Relaxed point defects in ZrW2O8 (P213)

Each is one defect in a periodic cell, named by the atoms that it adds and removes. Nearby atoms may have rearranged, and its site needn't be the most stable one. Unless it was free, the lattice is the bulk crystal's, which may come from another functional.

As in place of one O atom (AsO63W16Zr8, atomic moments summing to 0.6 μB), loosely relaxed in r2SCAN:
88
Lattice="9.2094 9.2094 0 9.2094 0 -9.2094 0 9.2094 -9.2094" pbc="T T T"
O 16.624 16.772 -18.112
O 12.043 13.405 -17.004
O 14.203 15.553 -16.765
Zr 16.124 16.162 -16.166
Zr 11.526 11.557 -16.096
O 8.827 7.452 -15.61
O 10.983 9.63 -15.603
O 13.5 10.956 -15.57
O 15.495 18.088 -15.577
W 10.061 8.387 -14.66
As 13.222 13.781 -14.324
O 15.72 15.582 -14.222
O 10.796 12.011 -14.137
O 9.05 9.371 -13.677
O 15.571 10.861 -13.479
O 10.99 7.472 -13.391
O 6.381 10.906 -13.443
W 14.739 14.825 -12.9
W 10.522 12.395 -12.407
O 18.086 12.046 -12.131
O 15.568 13.416 -12.093
O 10.895 14.128 -12.09
O 10.927 4.939 -11.998
O 8.815 12.053 -12.015
O 13.444 15.645 -11.944
O 6.857 6.898 -11.576
Zr 11.51 6.914 -11.489
Zr 6.852 11.518 -11.473
Zr 16.124 11.527 -11.549
Zr 11.462 16.068 -11.468
O 11.556 11.407 -11.415
O 12.108 8.83 -11.057
O 2.817 8.775 -11.031
O 16.724 9.561 -11.043
O 14.206 11.083 -10.963
O 9.579 7.472 -10.854
O 7.559 9.601 -10.926
O 4.966 10.999 -10.902
O 9.519 16.615 -10.921
W 7.866 7.883 -10.549
W 12.983 10.079 -10.069
W 3.712 10 -10.035
O 7.376 2.853 -9.621
O 7.323 12.098 -9.561
O 12.101 6.42 -9.531
O 11.99 15.485 -9.513
O 9.334 4.741 -9.383
O 9.375 13.889 -9.401
O 4.718 8.987 -9.077
O 14.004 9.09 -9.103
O 7.46 7.547 -8.842
O 2.72 10.825 -8.768
O 12.019 10.943 -8.792
W 8.359 3.744 -8.379
W 8.376 12.957 -8.356
W 3.225 5.979 -7.799
W 12.458 5.951 -7.839
O 9.615 2.781 -7.49
O 4.955 6.367 -7.526
O 9.625 11.971 -7.47
O 7.47 4.996 -7.408
O 12.119 13.472 -7.392
O 7.549 14.252 -7.392
O 7.01 2.386 -6.969
O 7.024 11.612 -6.959
Zr 6.911 6.899 -6.911
Zr 11.529 11.504 -6.878
O 11.414 6.921 -6.832
O 2.247 6.996 -6.782
O 6.338 8.863 -6.408
O 10.98 9.576 -6.419
O 8.826 7.345 -6.325
O 13.493 11.004 -6.28
W 5.998 1.391 -5.961
W 6.006 10.574 -6.001
W 10.097 8.311 -5.453
O 6.434 6.332 -5.006
O 11.015 12.109 -4.916
O 4.456 4.464 -4.754
O 9.106 9.302 -4.457
O 11.072 7.427 -4.196
W 5.442 5.46 -3.759
W 1.396 3.222 -3.199
O 4.194 6.449 -2.897
O 6.3 4.215 -2.753
O 6.79 6.834 -2.404
O 2.369 2.2 -2.18
W 7.804 7.846 -1.418

As in place of one O atom (AsO63W16Zr8, charge +2, atomic moments summing to 0.6 μB), loosely relaxed in r2SCAN:
88
Lattice="9.2094 9.2094 0 9.2094 0 -9.2094 0 9.2094 -9.2094" pbc="T T T"
O 16.557 16.674 -18.136
O 14.084 15.643 -16.73
O 12.144 13.468 -16.594
Zr 16.081 16.187 -16.224
Zr 11.503 11.475 -16.122
O 8.729 7.362 -15.53
O 10.882 9.62 -15.547
O 13.505 11.054 -15.479
O 15.46 18.04 -15.536
W 10.003 8.318 -14.63
As 14.414 13.762 -14.605
O 15.48 15.302 -14.294
O 11.145 12.153 -14.129
O 8.996 9.251 -13.594
O 15.634 10.986 -13.497
O 10.97 7.416 -13.394
O 6.362 10.856 -13.447
W 10.606 12.405 -12.433
W 14.951 14.881 -12.447
O 8.869 12.015 -12.22
O 18.023 12.081 -12.125
O 10.91 4.921 -11.999
O 7.026 7.045 -11.977
O 10.905 14.12 -11.99
O 13.382 15.44 -11.933
O 15.464 13.462 -11.559
Zr 11.565 6.871 -11.518
Zr 16.141 11.394 -11.487
Zr 6.918 11.57 -11.54
Zr 11.371 16.105 -11.485
O 11.559 11.385 -11.395
O 2.936 8.75 -11.116
O 12.132 8.769 -10.999
O 16.668 9.48 -11.041
O 5.015 11.031 -10.956
O 14.2 11.035 -10.983
O 7.653 9.657 -10.872
O 9.496 16.635 -10.901
O 9.631 7.536 -10.815
W 7.923 7.93 -10.657
W 3.772 10.022 -10.101
W 12.98 10.057 -10.041
O 7.412 12.196 -9.66
O 7.418 2.714 -9.578
O 11.992 6.235 -9.567
O 11.949 15.551 -9.535
O 9.286 4.685 -9.411
O 9.324 14.104 -9.264
O 4.797 9.02 -9.156
O 14.023 9.107 -9.058
O 7.372 7.451 -9.046
O 2.81 10.85 -8.788
O 12 10.916 -8.774
W 8.332 3.714 -8.363
W 8.35 13.028 -8.345
W 3.153 6.009 -7.822
W 12.371 5.983 -7.841
O 4.878 6.424 -7.55
O 7.401 4.998 -7.472
O 9.609 12.044 -7.484
O 9.62 2.829 -7.429
O 12.086 13.491 -7.437
O 7.385 14.214 -7.346
O 7.011 11.547 -7.063
Zr 6.852 6.913 -6.998
O 6.994 2.358 -6.95
O 11.349 6.982 -6.852
Zr 11.507 11.537 -6.878
O 2.15 7.004 -6.8
O 8.755 7.435 -6.444
O 6.259 8.867 -6.401
O 10.894 9.625 -6.372
O 13.462 10.995 -6.27
W 5.963 1.365 -5.958
W 6.015 10.59 -6.005
W 10.007 8.333 -5.467
O 6.422 6.344 -5.094
O 4.426 4.474 -4.855
O 10.97 12.12 -4.908
O 8.997 9.268 -4.436
O 10.977 7.403 -4.215
W 5.435 5.447 -3.868
W 1.354 3.209 -3.191
O 6.332 4.204 -2.897
O 4.222 6.432 -2.938
O 6.81 6.764 -2.468
O 2.329 2.168 -2.187
W 7.763 7.767 -1.435

Mn in place of one Zr atom (MnO64W16Zr7, charge +3, atomic moments summing to 2 μB), loosely relaxed in r2SCAN:
88
Lattice="9.2094 9.2094 0 9.2094 0 -9.2094 0 9.2094 -9.2094" pbc="T T T"
O 16.626 16.731 -18.088
O 14.082 15.501 -16.7
O 12.153 13.263 -16.584
Zr 16.019 16.084 -16.162
Mn 11.553 11.582 -16.087
O 10.968 9.775 -15.696
O 15.521 18.103 -15.613
O 8.778 7.388 -15.463
O 13.259 11.047 -15.513
W 10.174 8.289 -14.821
O 11.077 12.121 -14.35
O 15.594 15.592 -14.234
O 9.3 9.705 -14.134
O 13.681 13.674 -13.954
O 6.39 10.871 -13.499
O 15.477 10.943 -13.539
O 10.825 7.543 -13.337
W 14.668 14.671 -12.966
W 10.653 12.385 -12.618
O 8.916 12.023 -12.293
O 18.111 12.019 -12.12
O 10.937 14.096 -12.133
O 10.872 4.927 -12.029
O 15.594 13.406 -12.036
O 13.397 15.6 -12.047
O 6.817 6.825 -11.594
O 11.615 11.373 -11.585
Zr 16.09 11.482 -11.621
Zr 7.038 11.515 -11.539
Zr 11.479 16.02 -11.533
Zr 11.508 6.899 -11.401
O 7.635 9.533 -11.132
O 2.993 8.786 -10.978
O 16.729 9.556 -11.003
O 12.062 8.784 -10.908
O 5.069 10.848 -10.906
O 14.238 11.045 -10.9
O 9.55 16.635 -10.903
O 9.529 7.294 -10.776
W 7.822 7.828 -10.594
W 3.611 10.206 -10.113
W 12.956 10.104 -10.008
O 7.444 2.995 -9.646
O 7.531 12.047 -9.647
O 12.023 6.149 -9.514
O 12.013 15.509 -9.519
O 9.466 13.928 -9.244
O 9.743 4.325 -9.002
O 13.934 9.161 -8.964
O 7.29 7.651 -8.885
O 11.988 11.075 -8.808
O 4.354 9.41 -8.688
O 2.687 10.97 -8.586
W 8.413 12.945 -8.318
W 8.291 3.609 -8.215
W 12.377 5.803 -7.784
W 3.195 6.064 -7.803
O 7.496 5.074 -7.598
O 4.918 6.392 -7.545
O 9.826 2.757 -7.391
O 7.489 14.218 -7.401
O 9.605 11.988 -7.324
O 12.037 13.598 -7.312
O 6.815 11.603 -7.055
O 7.272 2.373 -6.961
Zr 6.879 7.037 -6.909
Zr 11.558 11.549 -6.855
O 11.364 6.819 -6.808
O 2.246 7.223 -6.817
O 8.775 7.502 -6.36
O 6.13 8.905 -6.384
O 11.08 9.596 -6.429
O 13.628 11.1 -6.399
W 6.087 1.399 -6.016
W 5.787 10.642 -6.04
W 10.094 8.404 -5.465
O 6.436 6.282 -5.056
O 4.464 4.453 -4.752
O 11.125 12.016 -4.79
O 9.155 9.453 -4.491
O 11.03 7.508 -4.185
W 5.449 5.448 -3.763
W 1.41 3.199 -3.125
O 4.154 6.435 -2.931
O 6.29 4.158 -2.773
O 6.816 6.824 -2.402
O 2.376 2.266 -1.931
W 7.822 7.829 -1.394

Mn in place of one Zr atom (MnO64W16Zr7, charge +1, atomic moments summing to 3.7 μB), relaxed in r2SCAN:
88
Lattice="9.2094 9.2094 0 9.2094 0 -9.2094 0 9.2094 -9.2094" pbc="T T T"
O 16.598 16.717 -18.103
O 14.116 15.475 -16.706
O 12.092 13.283 -16.607
Mn 11.526 11.526 -16.103
Zr 16.071 16.117 -16.14
O 10.978 9.775 -15.726
O 8.798 7.491 -15.551
O 15.484 18.09 -15.604
O 13.282 11.023 -15.536
W 10.101 8.452 -14.738
O 11.02 12.093 -14.347
O 15.627 15.569 -14.222
O 13.679 13.676 -13.956
O 9.143 9.554 -13.821
O 6.347 10.888 -13.475
O 15.473 10.921 -13.513
O 10.95 7.576 -13.395
W 14.667 14.667 -12.964
W 10.606 12.401 -12.613
O 8.876 12.048 -12.252
O 10.924 14.113 -12.152
O 10.889 4.942 -12.069
O 18.09 12.026 -12.145
O 13.406 15.624 -12.065
O 15.568 13.408 -12.005
O 6.816 6.82 -11.597
O 11.583 11.389 -11.59
Zr 16.115 11.491 -11.56
Zr 11.502 6.898 -11.474
Zr 6.946 11.502 -11.522
Zr 11.49 16.068 -11.511
O 7.566 9.539 -11.055
O 12.066 8.791 -10.95
O 16.715 9.528 -11.032
O 9.538 7.363 -10.856
O 2.873 8.796 -10.933
O 14.218 11.054 -10.917
O 9.526 16.597 -10.916
O 5.023 10.95 -10.845
W 7.823 7.823 -10.597
W 3.679 10.102 -9.971
W 12.939 10.106 -10.032
O 7.486 2.872 -9.622
O 7.468 12.064 -9.627
O 12.047 6.17 -9.542
O 12.023 15.487 -9.537
O 9.556 4.593 -9.272
O 9.432 13.914 -9.26
O 13.915 9.161 -8.987
O 7.368 7.568 -8.88
O 4.592 9.147 -8.862
O 11.951 11.063 -8.841
O 2.694 10.979 -8.645
W 8.447 3.678 -8.317
W 8.387 12.939 -8.313
W 12.403 5.807 -7.813
W 3.203 6.042 -7.805
O 7.574 5.022 -7.469
O 4.945 6.349 -7.531
O 9.775 2.69 -7.445
O 9.58 11.954 -7.356
O 7.501 14.219 -7.368
O 12.023 13.567 -7.331
O 6.832 11.583 -7.024
O 7.174 2.366 -6.949
Zr 6.898 6.946 -6.917
Zr 11.547 11.545 -6.873
O 11.396 6.833 -6.833
O 2.262 7.168 -6.839
O 11.063 9.58 -6.465
O 8.792 7.467 -6.353
O 6.167 8.875 -6.37
O 13.57 11.09 -6.401
W 6.043 1.403 -6.008
W 5.806 10.605 -6.016
W 10.106 8.386 -5.479
O 6.448 6.281 -5.035
O 4.454 4.451 -4.757
O 11.09 12.02 -4.849
O 9.16 9.43 -4.504
O 11.051 7.499 -4.2
W 5.444 5.443 -3.766
W 1.403 3.201 -3.167
O 4.175 6.445 -2.928
O 6.284 4.176 -2.762
O 6.8 6.805 -2.408
O 2.365 2.256 -2.038
W 7.807 7.808 -1.404

Mn in place of one Zr atom (MnO64W16Zr7, charge -1, atomic moments summing to 3.9 μB), loosely relaxed in r2SCAN:
88
Lattice="9.2094 9.2094 0 9.2094 0 -9.2094 0 9.2094 -9.2094" pbc="T T T"
O 16.591 16.714 -18.121
O 12.178 13.494 -16.673
O 14.155 15.616 -16.716
Mn 11.531 11.53 -16.106
Zr 16.101 16.135 -16.13
O 8.785 7.438 -15.611
O 10.929 9.595 -15.613
O 15.484 18.098 -15.602
O 13.332 10.991 -15.497
W 10.028 8.416 -14.664
O 10.993 12.14 -14.292
O 15.639 15.576 -14.2
O 13.691 13.682 -13.932
O 9.005 9.406 -13.686
O 6.318 10.902 -13.466
O 15.52 10.918 -13.498
O 11.001 7.522 -13.38
W 14.679 14.679 -12.946
W 10.587 12.422 -12.574
O 18.093 12.028 -12.162
O 8.855 12.054 -12.217
O 10.908 4.938 -12.086
O 10.914 14.135 -12.106
O 13.421 15.644 -12.05
O 15.585 13.425 -11.984
O 6.827 6.832 -11.582
O 11.585 11.398 -11.569
Zr 11.501 6.902 -11.513
Zr 6.909 11.492 -11.519
Zr 16.141 11.504 -11.533
Zr 11.501 16.096 -11.486
O 12.094 8.811 -11.013
O 16.709 9.519 -11.047
O 7.552 9.555 -10.993
O 9.55 7.414 -10.859
O 2.817 8.797 -10.891
O 14.218 11.088 -10.941
O 9.518 16.586 -10.92
O 5.023 10.984 -10.83
W 7.835 7.837 -10.581
W 12.935 10.122 -10.083
W 3.716 10.071 -9.925
O 7.524 2.818 -9.624
O 12.052 6.282 -9.583
O 7.425 12.083 -9.625
O 12.027 15.461 -9.54
O 9.486 4.688 -9.376
O 9.395 13.917 -9.247
O 13.92 9.184 -9.032
O 7.416 7.558 -8.863
O 4.68 9.057 -8.927
O 11.924 11.029 -8.87
O 2.763 10.996 -8.693
W 8.502 3.717 -8.356
W 8.346 12.932 -8.308
W 3.223 5.971 -7.816
W 12.43 5.975 -7.839
O 9.743 2.762 -7.451
O 4.962 6.311 -7.523
O 7.599 5.024 -7.435
O 9.557 11.933 -7.384
O 12.073 13.475 -7.394
O 7.465 14.201 -7.353
O 7.068 2.392 -6.963
O 6.852 11.575 -7.029
Zr 6.904 6.906 -6.923
Zr 11.52 11.514 -6.904
O 11.381 6.95 -6.82
O 2.243 6.986 -6.807
O 11.021 9.576 -6.474
O 6.198 8.854 -6.363
O 13.51 11.039 -6.378
O 8.785 7.436 -6.317
W 6.004 1.404 -6.001
W 5.844 10.586 -6
W 10.111 8.353 -5.477
O 6.447 6.286 -5.025
O 11.05 12.053 -4.917
O 4.453 4.44 -4.764
O 9.17 9.404 -4.493
O 11.07 7.498 -4.187
W 5.444 5.435 -3.771
W 1.405 3.204 -3.214
O 4.199 6.437 -2.919
O 6.294 4.183 -2.764
O 6.8 6.796 -2.418
O 2.389 2.233 -2.154
W 7.803 7.804 -1.414

Mn in place of one Zr atom (MnO64W16Zr7, charge -3, atomic moments summing to 4 μB), relaxed in r2SCAN:
88
Lattice="9.2094 9.2094 0 9.2094 0 -9.2094 0 9.2094 -9.2094" pbc="T T T"
O 16.597 16.705 -18.116
O 12.186 13.486 -16.688
O 14.137 15.636 -16.727
Mn 11.542 11.542 -16.09
Zr 16.096 16.147 -16.143
O 8.791 7.431 -15.61
O 10.898 9.615 -15.585
O 15.482 18.091 -15.586
O 13.478 10.932 -15.431
W 10.017 8.408 -14.651
O 10.944 12.198 -14.151
O 15.633 15.558 -14.213
O 13.674 13.666 -13.921
O 8.979 9.354 -13.64
O 6.347 10.918 -13.475
O 15.632 10.904 -13.477
O 11.016 7.507 -13.395
W 14.678 14.669 -12.951
W 10.589 12.438 -12.454
O 10.922 4.949 -12.078
O 8.854 12.046 -12.136
O 18.115 12.022 -12.127
O 13.434 15.652 -12.051
O 15.594 13.426 -11.985
O 10.909 14.16 -12.006
O 6.838 6.831 -11.595
Zr 11.505 6.905 -11.516
O 11.615 11.39 -11.486
Zr 6.915 11.497 -11.531
Zr 16.15 11.496 -11.53
Zr 11.509 16.107 -11.491
O 2.815 8.801 -10.995
O 12.096 8.808 -11.034
O 16.711 9.527 -11.022
O 7.547 9.556 -10.965
O 14.221 11.07 -10.96
O 9.564 7.442 -10.875
O 5.043 11.016 -10.89
O 9.541 16.606 -10.906
W 7.843 7.835 -10.585
W 12.942 10.113 -10.092
W 3.772 10.025 -10.008
O 7.436 2.816 -9.629
O 12.034 6.289 -9.58
O 7.408 12.106 -9.631
O 12.035 15.491 -9.534
O 9.375 4.76 -9.419
O 9.385 13.954 -9.241
O 4.759 8.975 -9.048
O 13.924 9.155 -9.048
O 7.442 7.534 -8.864
O 11.95 11.009 -8.857
O 2.832 10.914 -8.811
W 8.41 3.76 -8.387
W 8.331 12.949 -8.313
W 3.21 5.977 -7.811
W 12.421 5.973 -7.842
O 9.605 2.814 -7.503
O 4.939 6.339 -7.501
O 7.52 5.03 -7.395
O 9.567 11.939 -7.424
O 12.094 13.469 -7.418
O 7.433 14.21 -7.357
O 6.957 2.418 -7.002
O 6.932 11.598 -7.04
Zr 6.897 6.905 -6.926
Zr 11.497 11.505 -6.917
O 11.367 6.943 -6.822
O 2.213 6.977 -6.799
O 10.988 9.568 -6.477
O 6.283 8.837 -6.373
O 8.79 7.395 -6.306
O 13.447 10.998 -6.309
W 5.964 1.4 -5.997
W 5.967 10.576 -5.987
W 10.108 8.329 -5.475
O 6.43 6.299 -5.022
O 10.995 12.104 -4.956
O 4.426 4.456 -4.727
O 9.167 9.367 -4.469
O 11.075 7.449 -4.213
W 5.447 5.45 -3.755
W 1.413 3.218 -3.234
O 4.206 6.454 -2.885
O 6.32 4.204 -2.773
O 6.805 6.802 -2.428
O 2.439 2.219 -2.25
W 7.815 7.804 -1.412

Mn in place of one Zr atom (MnO64W16Zr7, charge -2, atomic moments summing to 4.8 μB), loosely relaxed in r2SCAN:
88
Lattice="9.2094 9.2094 0 9.2094 0 -9.2094 0 9.2094 -9.2094" pbc="T T T"
O 16.596 16.717 -18.111
O 12.182 13.499 -16.675
O 14.157 15.631 -16.72
Mn 11.547 11.546 -16.085
Zr 16.103 16.148 -16.128
O 8.792 7.436 -15.618
O 10.91 9.612 -15.574
O 15.49 18.105 -15.609
O 13.494 10.947 -15.434
W 10.022 8.407 -14.647
O 15.643 15.588 -14.199
O 10.947 12.191 -14.133
O 13.697 13.687 -13.941
O 8.977 9.352 -13.646
O 6.341 10.919 -13.482
O 15.635 10.902 -13.469
O 11.014 7.508 -13.382
W 14.683 14.68 -12.95
W 10.581 12.429 -12.44
O 10.916 4.938 -12.07
O 8.841 12.038 -12.128
O 18.106 12.02 -12.139
O 15.593 13.433 -11.99
O 10.909 14.15 -11.989
O 13.431 15.637 -12.043
O 6.836 6.84 -11.588
Zr 11.498 6.894 -11.511
O 11.602 11.379 -11.469
Zr 6.905 11.497 -11.527
Zr 16.147 11.504 -11.524
Zr 11.502 16.099 -11.483
O 2.8 8.789 -10.99
O 12.115 8.796 -11.034
O 16.72 9.523 -11.029
O 7.547 9.563 -10.972
O 14.217 11.074 -10.965
O 9.562 7.449 -10.873
O 5.036 11.01 -10.905
O 9.519 16.594 -10.915
W 7.842 7.843 -10.582
W 12.947 10.107 -10.096
W 3.764 10.021 -10.013
O 7.442 2.812 -9.631
O 12.045 6.289 -9.578
O 7.373 12.108 -9.619
O 12.018 15.496 -9.522
O 9.379 4.765 -9.423
O 9.345 13.94 -9.275
O 4.756 8.973 -9.061
O 13.949 9.157 -9.067
O 7.446 7.546 -8.863
O 2.834 10.912 -8.811
O 11.949 10.979 -8.846
W 8.414 3.769 -8.39
W 8.318 12.944 -8.316
W 3.214 5.971 -7.806
W 12.433 5.981 -7.838
O 9.601 2.828 -7.495
O 4.942 6.342 -7.505
O 7.516 5.038 -7.401
O 9.572 11.948 -7.446
O 12.104 13.456 -7.427
O 7.453 14.219 -7.354
O 6.945 2.425 -7.001
O 6.953 11.608 -7.026
Zr 6.896 6.91 -6.926
Zr 11.498 11.504 -6.919
O 2.218 6.957 -6.782
O 11.39 6.965 -6.822
O 10.98 9.58 -6.454
O 6.291 8.846 -6.384
O 8.799 7.391 -6.315
O 13.449 10.993 -6.315
W 5.964 1.403 -5.999
W 5.978 10.582 -5.983
W 10.107 8.32 -5.47
O 6.429 6.323 -5.011
O 10.992 12.113 -4.968
O 4.452 4.446 -4.77
O 9.158 9.339 -4.457
O 11.068 7.433 -4.207
W 5.442 5.442 -3.773
W 1.404 3.212 -3.242
O 4.199 6.425 -2.897
O 6.319 4.203 -2.784
O 6.797 6.808 -2.411
O 2.426 2.209 -2.261
W 7.806 7.808 -1.406

Mn in place of one Zr atom (MnO64W16Zr7, charge +2, atomic moments summing to 1.2 μB), loosely relaxed in r2SCAN:
88
Lattice="9.2094 9.2094 0 9.2094 0 -9.2094 0 9.2094 -9.2094" pbc="T T T"
O 16.611 16.723 -18.118
O 14.132 15.473 -16.709
O 12.119 13.267 -16.605
Zr 16.095 16.107 -16.151
Mn 11.54 11.492 -16.069
O 11.065 9.754 -15.731
O 8.792 7.548 -15.559
O 15.477 18.093 -15.592
O 13.293 11.064 -15.521
W 10.1 8.506 -14.732
O 11.043 12.07 -14.348
O 15.636 15.57 -14.233
O 13.692 13.672 -13.958
O 9.128 9.606 -13.842
O 6.354 10.877 -13.481
O 15.487 10.937 -13.534
O 10.924 7.626 -13.359
W 14.68 14.67 -12.973
W 10.64 12.368 -12.614
O 8.902 12.049 -12.271
O 10.959 14.077 -12.151
O 10.868 4.931 -12.055
O 18.098 12.023 -12.114
O 13.41 15.612 -12.066
O 15.588 13.404 -12.023
O 6.823 6.821 -11.601
O 11.597 11.353 -11.581
Zr 16.085 11.476 -11.613
Zr 11.507 6.914 -11.473
Zr 7.026 11.504 -11.535
Zr 11.486 16.005 -11.526
O 7.611 9.535 -11.078
O 2.964 8.789 -11.031
O 16.73 9.549 -11.024
O 12.08 8.778 -10.893
O 5.057 10.857 -10.921
O 14.226 11.042 -10.916
O 9.548 16.617 -10.92
O 9.535 7.304 -10.793
W 7.827 7.819 -10.594
W 3.622 10.167 -10.121
W 12.964 10.097 -9.998
O 7.405 2.943 -9.625
O 7.51 12.053 -9.643
O 12.049 6.14 -9.548
O 12.001 15.521 -9.529
O 9.48 13.901 -9.275
O 9.68 4.342 -9.1
O 13.958 9.177 -8.951
O 7.305 7.606 -8.888
O 4.39 9.309 -8.761
O 11.979 11.065 -8.815
O 2.745 10.958 -8.611
W 8.425 12.94 -8.327
W 8.306 3.598 -8.239
W 12.418 5.791 -7.814
W 3.177 6.051 -7.794
O 7.506 5.039 -7.571
O 4.917 6.388 -7.521
O 9.82 2.707 -7.439
O 7.54 14.222 -7.393
O 9.602 11.96 -7.343
O 12.024 13.566 -7.316
O 6.841 11.597 -7.05
O 7.276 2.344 -6.936
Zr 6.861 7.007 -6.913
Zr 11.559 11.55 -6.859
O 11.401 6.817 -6.84
O 2.229 7.141 -6.809
O 8.776 7.481 -6.374
O 6.148 8.9 -6.386
O 11.085 9.583 -6.437
O 13.62 11.105 -6.405
W 6.071 1.394 -6.003
W 5.81 10.635 -6.038
W 10.106 8.375 -5.486
O 6.451 6.261 -5.054
O 11.106 12.002 -4.796
O 4.468 4.43 -4.746
O 9.165 9.425 -4.509
O 11.027 7.475 -4.197
W 5.455 5.432 -3.765
W 1.401 3.198 -3.133
O 4.176 6.427 -2.934
O 6.293 4.153 -2.762
O 6.82 6.812 -2.424
O 2.363 2.267 -1.944
W 7.823 7.819 -1.415

Rh in place of one Zr atom (O64RhW16Zr7, charge -1), loosely relaxed in r2SCAN:
88
Lattice="9.2094 9.2094 0 9.2094 0 -9.2094 0 9.2094 -9.2094" pbc="T T T"
O 16.589 16.707 -18.112
O 14.142 15.542 -16.712
O 12.13 13.391 -16.64
Rh 11.534 11.535 -16.095
Zr 16.1 16.139 -16.127
O 10.994 9.665 -15.668
O 8.788 7.511 -15.599
O 15.461 18.088 -15.603
O 13.387 10.986 -15.496
W 10.067 8.475 -14.695
O 10.987 12.131 -14.24
O 15.643 15.578 -14.203
O 13.688 13.686 -13.94
O 9.065 9.482 -13.726
O 6.329 10.894 -13.467
O 15.538 10.91 -13.484
O 10.996 7.57 -13.392
W 14.678 14.677 -12.95
W 10.591 12.421 -12.534
O 8.856 12.049 -12.184
O 18.092 12.026 -12.168
O 10.898 4.952 -12.09
O 10.912 14.144 -12.089
O 15.582 13.426 -11.987
O 13.425 15.641 -12.048
O 6.83 6.834 -11.586
Zr 11.499 6.904 -11.512
O 11.59 11.404 -11.519
Zr 6.908 11.497 -11.517
Zr 16.142 11.502 -11.53
Zr 11.502 16.099 -11.489
O 12.092 8.804 -11.012
O 16.709 9.517 -11.04
O 7.56 9.553 -11.008
O 9.553 7.411 -10.863
O 2.816 8.79 -10.909
O 14.22 11.084 -10.931
O 9.516 16.587 -10.922
O 5.029 10.993 -10.848
W 7.837 7.837 -10.583
W 12.944 10.11 -10.075
W 3.723 10.066 -9.945
O 7.511 2.818 -9.631
O 12.051 6.237 -9.564
O 7.409 12.089 -9.616
O 12.023 15.465 -9.537
O 9.481 4.694 -9.356
O 9.375 13.929 -9.265
O 13.931 9.155 -9.044
O 7.414 7.56 -8.866
O 4.688 9.062 -8.937
O 11.942 11.01 -8.853
O 2.754 10.997 -8.756
W 8.474 3.725 -8.353
W 8.344 12.941 -8.31
W 12.421 5.887 -7.828
W 3.216 5.982 -7.812
O 4.953 6.329 -7.525
O 9.665 2.755 -7.425
O 7.566 5.026 -7.424
O 9.567 11.941 -7.41
O 12.076 13.483 -7.392
O 7.486 14.218 -7.338
O 7.014 2.391 -6.977
O 6.9 11.586 -7.013
Zr 6.904 6.908 -6.923
Zr 11.514 11.514 -6.906
O 11.404 6.903 -6.831
O 2.234 7.013 -6.811
O 11.009 9.568 -6.478
O 6.229 8.852 -6.367
O 8.803 7.409 -6.327
O 13.483 11.028 -6.345
W 5.981 1.395 -5.994
W 5.883 10.588 -5.997
W 10.11 8.345 -5.476
O 6.433 6.302 -5.02
O 11.03 12.076 -4.938
O 4.447 4.446 -4.762
O 9.155 9.377 -4.488
O 11.083 7.488 -4.201
W 5.44 5.439 -3.77
W 1.399 3.216 -3.229
O 4.19 6.432 -2.907
O 6.305 4.19 -2.777
O 6.794 6.799 -2.413
O 2.397 2.232 -2.199
W 7.801 7.802 -1.408

Rh in place of one Zr atom (O64RhW16Zr7, charge +1, atomic moments summing to 1.9 μB), loosely relaxed in r2SCAN:
88
Lattice="9.2094 9.2094 0 9.2094 0 -9.2094 0 9.2094 -9.2094" pbc="T T T"
O 16.607 16.717 -18.099
O 14.117 15.499 -16.711
O 12.072 13.335 -16.601
Rh 11.507 11.51 -16.121
Zr 16.082 16.124 -16.137
O 11.035 9.694 -15.733
O 13.333 11.03 -15.555
O 15.481 18.086 -15.605
O 8.791 7.482 -15.536
W 10.103 8.436 -14.726
O 11.029 12.075 -14.296
O 15.62 15.558 -14.227
O 13.669 13.667 -13.963
O 9.168 9.558 -13.819
O 6.362 10.888 -13.478
O 15.497 10.914 -13.51
O 10.962 7.555 -13.393
W 14.66 14.659 -12.97
W 10.607 12.402 -12.562
O 8.884 12.043 -12.211
O 10.89 4.94 -12.055
O 18.087 12.025 -12.149
O 10.917 14.116 -12.128
O 13.4 15.617 -12.072
O 15.558 13.402 -12.011
O 6.811 6.815 -11.604
Zr 11.498 6.896 -11.483
O 11.59 11.399 -11.54
Zr 6.937 11.498 -11.524
Zr 16.125 11.493 -11.548
Zr 11.493 16.08 -11.504
O 7.555 9.535 -11.05
O 12.072 8.791 -10.965
O 16.718 9.532 -11.021
O 9.534 7.369 -10.866
O 2.886 8.79 -10.941
O 5.025 10.963 -10.866
O 14.225 11.041 -10.917
O 9.53 16.607 -10.913
W 7.818 7.818 -10.602
W 3.692 10.104 -9.986
W 12.959 10.081 -10.029
O 7.483 2.884 -9.629
O 7.455 12.068 -9.628
O 12.043 6.212 -9.535
O 12.021 15.485 -9.54
O 9.418 13.935 -9.3
O 9.559 4.6 -9.247
O 13.938 9.12 -9
O 7.371 7.556 -8.884
O 4.598 9.171 -8.861
O 11.971 11.022 -8.829
O 2.687 11.037 -8.725
W 8.436 3.693 -8.315
W 8.39 12.956 -8.338
W 12.403 5.859 -7.812
W 3.205 6.025 -7.811
O 7.552 5.025 -7.457
O 4.942 6.364 -7.531
O 9.691 2.686 -7.38
O 9.592 11.972 -7.396
O 12.053 13.54 -7.357
O 7.499 14.223 -7.382
O 7.111 2.374 -6.972
O 6.883 11.586 -7.015
Zr 6.896 6.938 -6.923
Zr 11.542 11.541 -6.878
O 11.404 6.884 -6.828
O 2.239 7.11 -6.831
O 6.204 8.881 -6.374
O 11.024 9.592 -6.446
O 13.542 11.064 -6.371
O 8.791 7.455 -6.349
W 6.025 1.397 -6.005
W 5.856 10.605 -6.015
W 10.082 8.39 -5.461
O 6.433 6.302 -5.032
O 11.065 12.051 -4.878
O 4.456 4.45 -4.757
O 9.122 9.419 -4.481
O 11.037 7.498 -4.195
W 5.445 5.443 -3.766
W 1.399 3.204 -3.184
O 4.177 6.43 -2.909
O 6.305 4.179 -2.777
O 6.803 6.809 -2.406
O 2.373 2.234 -2.098
W 7.81 7.811 -1.4
